Relaxed surfaces of ZnZrN2 (I41/amd)

Miller indices refer to the conventional cell with roughly a = 4.5 Å, c = 9.2 Å. A slab's termination, or an adsorbate's site, needn't be the most stable one. Unless it was free, the lattice is the bulk crystal's, which may come from another functional.

A (001) slab (12 N, 6 Zn and 6 Zr atoms), relaxed in r2SCAN with the first 8 atoms held:
24
Lattice="4.3791 0 0 0 4.3791 0 0 0 27.471" pbc="T T F"
N 0 1.095 12.339
Zn 2.19 1.095 12.526
Zr 0 3.284 12.526
N 2.19 3.284 12.713
N 0 3.284 14.758
Zn 0 1.095 14.945
Zr 2.19 3.284 14.945
N 2.19 1.095 15.132
N 2.19 3.284 7.536
Zr 2.19 1.095 7.747
Zn 0 3.284 7.716
N 0 1.095 7.877
N 2.19 1.095 9.844
Zn 2.19 3.284 9.81
Zr 0 1.095 10.11
N 0 3.284 10.274
N 2.19 3.284 17.197
Zr 2.19 1.095 17.361
N 0 1.095 17.628
Zn 0 3.284 17.661
N 2.19 1.095 19.594
Zr 0 1.095 19.724
Zn 2.19 3.284 19.755
N 0 3.284 19.935
